Relaxed structures from a DFT study of the Σ29 (423)[11-2] symmetric tilt grain boundary in diamond-cubic Ge

They can include metastable forms and reference structures, such as a clean host or a free molecule. Learned potentials proposed many of the starting structures, and made any amorphous part.

The cleaved cell (Ge236, net moment 0.5 μB), relaxed in r2SCAN with forces of up to 0.17 eV/Å left:
236
Lattice="13.9049 0 0 -4.635 12.4801 0 0 0 44.329" pbc="T T F"
Ge 8.888 5.718 6.702
Ge 10.167 9.743 6.653
Ge 1.646 5.758 6.757
Ge 6.904 7.221 7.128
Ge -0.314 7.288 7.102
Ge 4.212 7.171 7.26
Ge 10.975 7.463 7.375
Ge 7.881 1.274 7.696
Ge 3.367 9.423 7.702
Ge 0.871 9.383 7.895
Ge 7.961 9.368 7.87
Ge 4.396 3.218 8.159
Ge 11.324 3.206 8.176
Ge 6.715 11.437 8.165
Ge -0.205 11.6 8.159
Ge -2.645 11.267 8.339
Ge 4.288 11.592 8.48
Ge 0.949 1.001 8.633
Ge 5.663 1.13 8.841
Ge 12.419 1.04 8.946
Ge 0.889 5.08 9.126
Ge 7.923 5.092 9.079
Ge 9.092 2.835 9.283
Ge 2.215 2.956 9.361
Ge -2.56 6.895 9.747
Ge 5.535 4.746 9.809
Ge 4.36 6.963 9.784
Ge -1.46 4.692 9.861
Ge 7.877 8.875 10.338
Ge 0.887 8.862 10.361
Ge 2.053 6.71 10.572
Ge 9.038 6.704 10.575
Ge -2.613 10.794 10.805
Ge 4.399 10.838 10.883
Ge -1.451 8.632 11.059
Ge 5.55 8.683 11.102
Ge 5.512 0.296 11.232
Ge 12.463 0.287 11.368
Ge 2.052 10.642 11.597
Ge 9.014 2.282 11.707
Ge 8.989 10.623 11.652
Ge 2.038 2.215 11.771
Ge 3.192 0.064 12.037
Ge 10.147 0.144 12.173
Ge 5.544 4.182 12.233
Ge -1.411 4.146 12.268
Ge 6.719 2.036 12.549
Ge -0.253 2.014 12.654
Ge 2.055 6.092 12.924
Ge 9.027 6.083 12.934
Ge 3.228 3.944 13.086
Ge 10.192 3.924 13.121
Ge -1.438 8.003 13.418
Ge 5.547 8.049 13.486
Ge -0.279 5.843 13.622
Ge 6.685 5.868 13.618
Ge 2.046 9.988 13.97
Ge 9.007 9.977 14.037
Ge 3.21 7.841 14.22
Ge 10.164 7.817 14.25
Ge -1.481 11.884 14.401
Ge 5.539 11.96 14.569
Ge -0.301 9.754 14.679
Ge 6.685 9.808 14.827
Ge 6.71 1.384 14.944
Ge -0.256 1.358 15.053
Ge 3.207 11.704 15.31
Ge -3.75 11.69 15.383
Ge 3.195 3.292 15.467
Ge 10.197 3.301 15.513
Ge 4.359 1.138 15.601
Ge 11.363 1.177 15.942
Ge -0.28 5.206 15.974
Ge 6.684 5.233 15.965
Ge 7.886 3.104 16.299
Ge 0.901 3.083 16.366
Ge 3.195 7.189 16.579
Ge 10.151 7.173 16.616
Ge 4.372 5.046 16.732
Ge 11.341 5.028 16.83
Ge -0.329 9.095 17.026
Ge 0.826 6.955 17.244
Ge 6.706 9.197 17.233
Ge 7.783 6.993 17.26
Ge 3.199 11.042 17.7
Ge -3.752 11.045 17.817
Ge 4.335 0.465 17.914
Ge 4.374 8.882 17.946
Ge -2.604 8.876 17.961
Ge 0.82 10.787 18.341
Ge 11.393 0.574 18.397
Ge 7.9 2.464 18.693
Ge 0.897 2.447 18.789
Ge 7.852 10.879 18.756
Ge 2.124 0.343 18.999
Ge 9.033 0.3 19.015
Ge 5.516 2.211 19.108
Ge 4.385 4.378 19.061
Ge 11.34 4.434 19.21
Ge 0.786 6.238 19.564
Ge 7.794 6.358 19.583
Ge 12.551 2.346 19.802
Ge 2.116 4.224 19.927
Ge 9.023 4.276 19.961
Ge 4.374 8.106 20.298
Ge -2.693 8.26 20.36
Ge 5.537 5.963 20.561
Ge 0.748 9.927 20.643
Ge -1.48 6.121 20.66
Ge 2.003 7.907 20.815
Ge 8.871 7.976 21.086
Ge 5.258 1.11 21.189
Ge 7.764 10.15 21.242
Ge 4.307 11.961 21.327
Ge -1.645 12.458 21.292
Ge -1.491 9.964 21.667
Ge 1.948 11.661 21.728
Ge 5.355 9.786 21.778
Ge 2.483 4.498 22.343
Ge 12.863 2.64 22.427
Ge 9.323 4.578 22.392
Ge 11.788 4.845 22.792
Ge 4.969 4.924 22.827
Ge 7.929 6.545 22.816
Ge 1.512 6.649 22.791
Ge 5.863 2.64 22.983
Ge 9.472 0.733 23.363
Ge 2.48 0.813 23.512
Ge 8.246 2.8 23.625
Ge 1.212 2.859 23.563
Ge 8.341 11.243 23.566
Ge 11.841 0.945 23.912
Ge 1.482 11.528 24.103
Ge -1.936 9.524 24.155
Ge 4.937 9.513 24.27
Ge 4.762 1.071 24.471
Ge -3.313 11.497 24.618
Ge 3.789 11.608 24.86
Ge 1.393 7.519 25.015
Ge 8.41 7.496 24.964
Ge 7.235 9.646 25.123
Ge -2.032 5.55 25.222
Ge 0.281 9.7 25.173
Ge 4.956 5.584 25.271
Ge 10.785 7.743 25.503
Ge 3.802 7.728 25.562
Ge 1.364 3.6 25.923
Ge 8.333 3.586 25.95
Ge 0.217 5.746 26.23
Ge 7.233 5.77 26.249
Ge 11.87 1.666 26.322
Ge 10.7 3.827 26.606
Ge 4.848 1.735 26.743
Ge 3.717 3.902 26.674
Ge -3.27 12.19 26.995
Ge 3.778 12.269 27.165
Ge 0.235 1.879 27.254
Ge 7.218 1.924 27.372
Ge 0.257 10.308 27.548
Ge 7.23 10.318 27.497
Ge 10.76 0.014 27.792
Ge 10.747 8.361 27.946
Ge -0.967 12.417 27.884
Ge 3.757 8.375 27.984
Ge 2.57 10.503 28.348
Ge 9.531 10.473 28.336
Ge 0.232 6.414 28.592
Ge 7.206 6.408 28.607
Ge 6.071 8.579 28.817
Ge -0.888 8.584 28.87
Ge 10.704 4.479 29.024
Ge 3.725 4.523 29.074
Ge 9.565 6.648 29.309
Ge 2.573 6.668 29.33
Ge 0.25 2.529 29.631
Ge 7.22 2.569 29.712
Ge -0.909 4.687 29.904
Ge 6.038 4.711 29.942
Ge 3.691 0.581 30.235
Ge 10.738 0.651 30.15
Ge 2.576 2.773 30.405
Ge 9.558 2.798 30.445
Ge 9.54 11.133 30.708
Ge 2.565 11.157 30.7
Ge 6.033 0.829 30.987
Ge 13.035 0.821 31.002
Ge 6.058 9.214 31.203
Ge -0.899 9.217 31.251
Ge 4.905 11.384 31.391
Ge -2.076 11.359 31.583
Ge 2.574 7.302 31.71
Ge 9.541 7.278 31.721
Ge 1.424 9.449 32.064
Ge 8.369 9.428 32.056
Ge -0.921 5.329 32.279
Ge 6.045 5.344 32.309
Ge -2.041 7.503 32.585
Ge 4.888 7.503 32.55
Ge 2.576 3.375 32.793
Ge 9.536 3.427 32.831
Ge 1.425 5.551 33.016
Ge 8.372 5.602 33.117
Ge 6.028 1.462 33.354
Ge 13 1.457 33.373
Ge 4.875 3.627 33.662
Ge 11.865 3.622 33.652
Ge 4.885 12.025 33.729
Ge -2.141 11.9 33.967
Ge 1.428 1.666 34.175
Ge 8.351 1.704 34.17
Ge 1.477 10.129 34.472
Ge 8.51 10.136 34.469
Ge 7.17 12.217 34.654
Ge 0.195 12.255 34.71
Ge 4.804 8.061 34.969
Ge -2.242 8.169 34.996
Ge 0.194 8.196 35.219
Ge 7.236 8.194 35.205
Ge 3.847 10.362 35.22
Ge 1.598 6.2 35.428
Ge 8.496 6.146 35.568
Ge -3.195 10.412 35.668
Ge 11.798 4.294 36.038
Ge 5.008 4.485 35.996
Ge 0.342 4.208 36.164
Ge 8.437 2.64 36.542
Ge 3.836 2.423 36.644
Ge 10.762 6.51 36.62
Ge 10.673 0.488 36.721
Ge 1.374 2.037 36.677
Ge 3.753 6.547 36.682
Ge 7.308 0.555 37.098
Ge 4.856 0.232 37.173
Ge 7.205 4.708 37.151
Ge 4.326 11.291 37.502
Ge 10.689 2.726 37.675

The cleaved cell (Ge236, net moment 0.6 μB), relaxed in r2SCAN under constraints:
236
Lattice="13.9049 0 0 -4.635 12.4801 0 0 0 44.329" pbc="T T F"
Ge 9.019 5.673 6.728
Ge 0.051 6.706 6.788
Ge 4.609 6.926 7.05
Ge 7.155 7.221 7.149
Ge 11.269 7.07 7.24
Ge 1.011 1.188 7.623
Ge 3.558 9.083 7.608
Ge -3.416 9.327 7.644
Ge 1.023 8.95 7.781
Ge 8.044 9.378 7.935
Ge 4.382 3.158 8.102
Ge 11.409 3.173 8.134
Ge -0.011 11.181 8.104
Ge 6.914 11.542 8.171
Ge -2.465 11.469 8.349
Ge 4.487 11.257 8.468
Ge 7.93 0.934 8.627
Ge 12.714 1.105 8.834
Ge 5.498 0.915 8.862
Ge 0.776 5.183 8.885
Ge 2.076 2.934 9.134
Ge 7.916 5.062 9.077
Ge 9.226 2.89 9.335
Ge 4.351 6.937 9.649
Ge 11.307 6.899 9.741
Ge -1.445 4.686 9.841
Ge 5.523 4.678 9.773
Ge 0.9 8.871 10.295
Ge 2.02 6.662 10.44
Ge 7.885 8.808 10.378
Ge 9.039 6.65 10.58
Ge -2.572 10.794 10.753
Ge 4.415 10.782 10.937
Ge -1.437 8.643 10.998
Ge 5.54 8.601 11.058
Ge 12.496 0.264 11.235
Ge 5.527 0.273 11.32
Ge 2.03 2.301 11.593
Ge 2.056 10.61 11.588
Ge 9.026 10.614 11.589
Ge 9.024 2.202 11.762
Ge 3.148 0.117 12.005
Ge 10.22 0.09 12.164
Ge -1.414 4.103 12.219
Ge 5.535 4.155 12.215
Ge -0.222 1.988 12.584
Ge 6.719 2.02 12.59
Ge 2.098 6.089 12.823
Ge 9.031 6.05 12.925
Ge 3.21 3.915 13.051
Ge 10.213 3.905 13.105
Ge -1.426 7.964 13.331
Ge 5.567 8.007 13.439
Ge -0.248 5.822 13.507
Ge 6.695 5.829 13.587
Ge 2.059 9.963 13.952
Ge 9.02 9.972 13.97
Ge 3.245 7.823 14.171
Ge 10.179 7.822 14.169
Ge -1.514 11.847 14.375
Ge -0.314 9.723 14.593
Ge 5.584 11.938 14.58
Ge 6.706 9.768 14.756
Ge -0.253 1.362 15.025
Ge 6.716 1.361 14.991
Ge -3.772 11.674 15.347
Ge 3.232 11.68 15.286
Ge 3.195 3.281 15.455
Ge 10.206 3.278 15.485
Ge 4.343 1.113 15.563
Ge -0.275 5.2 15.848
Ge 11.382 1.162 15.941
Ge 6.7 5.205 15.93
Ge 0.899 3.084 16.327
Ge 7.9 3.084 16.296
Ge 3.228 7.164 16.523
Ge 10.163 7.162 16.543
Ge 4.393 5.021 16.722
Ge 11.36 5.021 16.746
Ge -0.32 9.066 16.937
Ge 0.848 6.932 17.132
Ge 7.798 6.97 17.22
Ge 6.704 9.16 17.176
Ge 3.216 11.006 17.663
Ge -3.757 11.023 17.773
Ge 4.328 0.434 17.87
Ge 4.379 8.841 17.926
Ge -2.584 8.865 17.878
Ge 0.827 10.758 18.269
Ge 11.408 0.554 18.383
Ge 0.914 2.444 18.747
Ge 7.9 2.419 18.671
Ge 7.849 10.844 18.704
Ge 2.119 0.323 18.952
Ge 9.044 0.262 18.983
Ge 5.513 2.177 19.071
Ge 4.403 4.354 19.065
Ge 11.365 4.412 19.117
Ge 0.821 6.237 19.451
Ge 7.79 6.302 19.551
Ge 12.569 2.332 19.756
Ge 2.116 4.219 19.905
Ge 9.054 4.231 19.877
Ge 4.326 8.049 20.281
Ge -2.62 8.249 20.264
Ge -1.448 6.093 20.545
Ge 5.547 5.937 20.589
Ge 0.781 9.865 20.561
Ge 1.97 7.821 20.874
Ge 8.926 8.004 20.912
Ge 5.251 1.06 21.144
Ge 7.747 10.131 21.199
Ge -1.653 12.423 21.238
Ge 4.305 11.925 21.29
Ge -1.455 9.942 21.6
Ge 5.339 9.739 21.731
Ge 1.943 11.612 21.674
Ge 9.38 4.4 22.299
Ge 2.393 4.621 22.323
Ge 12.899 2.62 22.369
Ge 11.88 4.87 22.693
Ge 0.958 6.581 22.7
Ge 4.835 4.831 22.814
Ge 8.456 6.558 22.764
Ge 5.81 2.593 22.945
Ge 9.471 0.695 23.322
Ge 2.475 0.779 23.458
Ge 1.255 2.85 23.492
Ge 8.361 11.227 23.506
Ge 8.19 2.736 23.585
Ge 11.849 0.93 23.838
Ge -1.913 9.505 24.079
Ge 1.474 11.47 24.05
Ge 4.922 9.47 24.218
Ge 4.744 1 24.433
Ge -3.299 11.467 24.575
Ge 3.784 11.566 24.81
Ge 1.454 7.473 24.883
Ge 8.345 7.476 24.954
Ge 7.22 9.656 25.046
Ge -1.995 5.534 25.132
Ge 0.303 9.622 25.124
Ge 4.911 5.542 25.231
Ge 10.796 7.715 25.377
Ge 3.794 7.702 25.526
Ge 8.344 3.54 25.895
Ge 1.341 3.578 25.869
Ge 11.893 1.638 26.246
Ge 7.189 5.69 26.168
Ge 0.251 5.762 26.157
Ge 10.726 3.802 26.491
Ge 3.688 3.85 26.645
Ge 4.833 1.692 26.703
Ge -3.264 12.172 26.96
Ge 3.784 12.227 27.118
Ge 0.242 1.855 27.219
Ge 7.209 1.871 27.302
Ge 7.241 10.283 27.435
Ge 0.259 10.282 27.483
Ge 6.146 12.461 27.692
Ge 10.726 8.352 27.827
Ge 3.772 8.35 27.924
Ge -0.968 12.374 27.873
Ge 2.567 10.467 28.298
Ge 9.532 10.462 28.289
Ge 0.226 6.389 28.525
Ge 7.19 6.367 28.511
Ge 6.081 8.545 28.745
Ge -0.91 8.555 28.766
Ge 10.725 4.462 28.895
Ge 3.694 4.474 29.05
Ge 9.556 6.617 29.136
Ge 2.568 6.64 29.234
Ge 0.25 2.502 29.615
Ge 7.218 2.526 29.639
Ge -0.91 4.656 29.82
Ge 6.035 4.674 29.874
Ge 10.75 0.616 30.062
Ge 3.697 0.55 30.208
Ge 9.567 2.771 30.313
Ge 2.574 2.722 30.387
Ge 2.55 11.1 30.665
Ge 9.553 11.102 30.67
Ge 6.044 0.791 30.941
Ge 13.039 0.78 30.959
Ge 6.066 9.192 31.128
Ge -0.892 9.213 31.151
Ge 4.903 11.357 31.318
Ge 9.525 7.238 31.563
Ge 2.568 7.271 31.621
Ge -2.071 11.341 31.566
Ge 8.368 9.386 31.988
Ge 1.411 9.406 32.069
Ge -0.915 5.312 32.171
Ge 6.053 5.324 32.249
Ge -2.076 7.464 32.375
Ge 4.887 7.487 32.473
Ge 9.544 3.385 32.693
Ge 2.576 3.338 32.761
Ge 1.431 5.502 32.891
Ge 8.406 5.564 33.017
Ge 6.035 1.441 33.304
Ge 13.052 1.421 33.329
Ge 11.87 3.565 33.466
Ge 4.884 3.614 33.609
Ge 4.891 11.994 33.661
Ge -2.14 11.919 33.955
Ge 8.37 1.685 34.071
Ge 1.458 1.688 34.238
Ge 8.534 10.125 34.405
Ge 1.435 10.078 34.495
Ge 7.174 12.207 34.596
Ge -2.111 8.232 34.685
Ge 0.214 12.237 34.689
Ge 4.781 8.049 34.903
Ge 1.581 6.188 35.218
Ge 7.21 8.236 35.156
Ge 3.821 10.36 35.168
Ge 8.395 6.129 35.502
Ge 0.201 8.188 35.544
Ge -3.16 10.339 35.606
Ge 11.848 4.119 35.833
Ge 4.989 4.479 35.941
Ge 10.859 6.373 35.993
Ge 8.43 2.62 36.42
Ge 0.315 4.501 36.508
Ge 3.776 2.447 36.628
Ge 3.676 6.524 36.57
Ge 10.68 0.494 36.663
Ge 1.312 2.157 36.754
Ge 7.302 0.547 37.047
Ge 4.845 0.264 37.133
Ge 7.197 4.666 37.13
Ge -0.849 6.636 37.355
Ge 4.33 11.291 37.449
Ge 10.673 2.753 37.601

The cleaved cell (Ge236), relaxed in r2SCAN under constraints:
236
Lattice="13.9049 0 0 -4.635 12.4801 0 0 0 44.329" pbc="T T F"
Ge 7.906 2.431 6.306
Ge 0.009 12.332 7.639
Ge 6.308 12.252 7.634
Ge 9.99 2.03 7.675
Ge 0.8 1.374 7.942
Ge 6.906 0.825 7.988
Ge 3.257 1.797 8.018
Ge 6.853 3.812 8.048
Ge 3.31 5.985 7.987
Ge 10.28 5.984 7.988
Ge 3.969 11.539 7.986
Ge -0.143 3.583 8.445
Ge 4.438 3.83 8.67
Ge 11.328 3.84 8.716
Ge 10.202 9.866 9
Ge 1.101 5.594 9.171
Ge 8.111 5.607 9.204
Ge -0.264 7.621 9.414
Ge 6.769 7.632 9.46
Ge -2.692 7.636 9.627
Ge 3.344 9.749 9.598
Ge 4.36 7.487 9.7
Ge -0.328 11.703 10.035
Ge 6.665 11.644 10.056
Ge 8.03 9.572 10.225
Ge 0.95 9.58 10.252
Ge 7.766 1.042 10.483
Ge 0.903 1.114 10.494
Ge -2.666 11.348 10.708
Ge 4.413 11.453 11.045
Ge 4.399 3.042 11.058
Ge 11.313 3.037 11.064
Ge 12.497 0.903 11.332
Ge 5.501 0.861 11.431
Ge 0.918 4.984 11.609
Ge 7.868 5.016 11.622
Ge 2.069 2.818 11.843
Ge 8.972 2.813 11.794
Ge -2.539 6.943 12.035
Ge 4.384 6.944 12.142
Ge -1.422 4.774 12.347
Ge 5.542 4.785 12.38
Ge 7.877 8.871 12.646
Ge 0.911 8.891 12.664
Ge 2.061 6.738 12.915
Ge 9.059 6.728 12.915
Ge -2.609 10.816 13.105
Ge -1.434 8.671 13.378
Ge 4.392 10.806 13.38
Ge 5.567 8.653 13.48
Ge 12.488 0.264 13.731
Ge 5.51 0.265 13.8
Ge 2.048 10.602 14.043
Ge 9.019 10.601 14.002
Ge 2.051 2.202 14.23
Ge 9.004 2.193 14.206
Ge 3.153 0.023 14.474
Ge 10.2 0.082 14.632
Ge -1.418 4.113 14.711
Ge 5.537 4.132 14.756
Ge -0.253 1.977 15.063
Ge 6.715 1.992 15.067
Ge 2.082 6.1 15.284
Ge 9.051 6.082 15.296
Ge 3.208 3.935 15.539
Ge 10.183 3.909 15.538
Ge -1.437 8 15.739
Ge 5.569 8.023 15.863
Ge -0.263 5.857 15.967
Ge 6.718 5.86 16.036
Ge 2.049 9.957 16.402
Ge 9.013 9.971 16.4
Ge 3.245 7.823 16.626
Ge 10.179 7.822 16.624
Ge -1.514 11.847 16.829
Ge -0.314 9.723 17.047
Ge 5.584 11.938 17.035
Ge 6.706 9.768 17.211
Ge 6.716 1.361 17.446
Ge -0.253 1.362 17.48
Ge 3.232 11.68 17.74
Ge -3.772 11.674 17.801
Ge 3.195 3.281 17.909
Ge 10.206 3.278 17.939
Ge 4.343 1.113 18.017
Ge -0.275 5.2 18.302
Ge 11.382 1.162 18.395
Ge 6.7 5.205 18.384
Ge 0.899 3.084 18.781
Ge 7.9 3.084 18.75
Ge 3.228 7.164 18.977
Ge 10.163 7.162 18.997
Ge 4.393 5.021 19.177
Ge 11.36 5.021 19.2
Ge -0.32 9.066 19.391
Ge 0.848 6.932 19.587
Ge 6.704 9.16 19.63
Ge 7.798 6.97 19.675
Ge 3.216 11.006 20.118
Ge -3.757 11.023 20.227
Ge 4.328 0.434 20.324
Ge -2.584 8.865 20.333
Ge 4.379 8.841 20.38
Ge 0.827 10.758 20.723
Ge 11.408 0.554 20.837
Ge 7.9 2.419 21.126
Ge 0.914 2.444 21.201
Ge 7.849 10.844 21.158
Ge 2.119 0.323 21.406
Ge 9.044 0.262 21.437
Ge 5.513 2.177 21.525
Ge 4.403 4.354 21.519
Ge 11.365 4.412 21.571
Ge 0.821 6.237 21.905
Ge 7.79 6.302 22.005
Ge 12.569 2.332 22.21
Ge 9.054 4.231 22.331
Ge 2.116 4.219 22.359
Ge 4.326 8.049 22.735
Ge -2.62 8.249 22.719
Ge 5.547 5.937 23.043
Ge -1.448 6.093 22.999
Ge 0.781 9.865 23.015
Ge 1.97 7.821 23.328
Ge 8.926 8.004 23.366
Ge 5.251 1.06 23.598
Ge 7.747 10.131 23.653
Ge 4.305 11.925 23.745
Ge -1.653 12.423 23.692
Ge -1.455 9.942 24.054
Ge 1.943 11.612 24.128
Ge 5.339 9.739 24.185
Ge 12.899 2.62 24.823
Ge 9.38 4.4 24.753
Ge 2.393 4.621 24.778
Ge 11.88 4.87 25.147
Ge 0.958 6.581 25.155
Ge 8.456 6.558 25.218
Ge 4.835 4.831 25.269
Ge 5.81 2.593 25.399
Ge 9.471 0.695 25.776
Ge 2.475 0.779 25.913
Ge 1.255 2.85 25.946
Ge 8.19 2.736 26.04
Ge 8.361 11.227 25.961
Ge 11.849 0.93 26.292
Ge -1.913 9.505 26.533
Ge 1.474 11.47 26.505
Ge 4.922 9.47 26.672
Ge 4.744 1 26.887
Ge -3.299 11.467 27.03
Ge 1.454 7.473 27.338
Ge 3.784 11.566 27.264
Ge 8.345 7.476 27.409
Ge 7.22 9.656 27.5
Ge -1.995 5.534 27.586
Ge 0.303 9.622 27.578
Ge 4.911 5.542 27.686
Ge 10.796 7.715 27.831
Ge 3.794 7.702 27.98
Ge 8.344 3.54 28.349
Ge 1.341 3.578 28.323
Ge 7.189 5.69 28.622
Ge 0.251 5.762 28.611
Ge 11.893 1.638 28.7
Ge 10.726 3.802 28.945
Ge 3.688 3.85 29.1
Ge 4.833 1.692 29.157
Ge -3.264 12.172 29.414
Ge 3.784 12.227 29.573
Ge 0.242 1.855 29.673
Ge 7.209 1.871 29.756
Ge 0.259 10.282 29.937
Ge 7.241 10.283 29.889
Ge 6.146 12.461 30.146
Ge 10.726 8.352 30.282
Ge -0.968 12.374 30.327
Ge 3.772 8.35 30.378
Ge 9.532 10.462 30.743
Ge 2.567 10.467 30.752
Ge 0.226 6.389 30.979
Ge 7.19 6.367 30.965
Ge 6.081 8.545 31.199
Ge -0.91 8.555 31.22
Ge 10.725 4.462 31.349
Ge 3.694 4.474 31.504
Ge 9.556 6.617 31.591
Ge 2.568 6.64 31.688
Ge 0.25 2.502 32.069
Ge 7.218 2.526 32.093
Ge -0.903 4.666 32.323
Ge 6.03 4.683 32.365
Ge 10.755 0.626 32.533
Ge 3.678 0.568 32.673
Ge 9.566 2.768 32.775
Ge 2.559 2.748 32.859
Ge 2.587 11.114 33.114
Ge 9.498 11.099 33.135
Ge 6.04 0.778 33.377
Ge 13.037 0.803 33.454
Ge -0.943 9.148 33.598
Ge 6.088 9.166 33.583
Ge 4.936 11.34 33.8
Ge -2.088 11.3 33.95
Ge 9.531 7.216 33.981
Ge 2.564 7.211 34.059
Ge 1.396 9.35 34.323
Ge 8.381 9.351 34.45
Ge -0.977 5.201 34.741
Ge 6.026 5.242 34.785
Ge -2.083 7.395 34.857
Ge 4.864 7.459 34.879
Ge 9.686 3.429 35.193
Ge 2.685 3.447 35.261
Ge 1.379 5.585 35.495
Ge 8.414 5.582 35.46
Ge 5.961 1.594 35.783
Ge 12.839 1.431 35.89
Ge 1.36 1.531 36.044
Ge 8.388 1.491 35.976
Ge 5.062 11.919 36.248
Ge 11.857 3.699 36.444
Ge -2.223 11.804 36.421
Ge 4.862 3.772 36.487
Ge 0.216 12.012 36.55
Ge 1.316 9.822 36.796
Ge 8.326 10.069 36.843
Ge 3.79 9.924 36.978
Ge -2.549 7.958 37.213
Ge 4.692 7.695 37.398
Ge 7.368 7.885 37.472
Ge 7.229 12.226 37.504
Ge 0.153 7.694 37.551
Ge 9.247 6.254 37.808
Ge 2.179 6.235 37.87
Ge -3.331 10.206 38.023
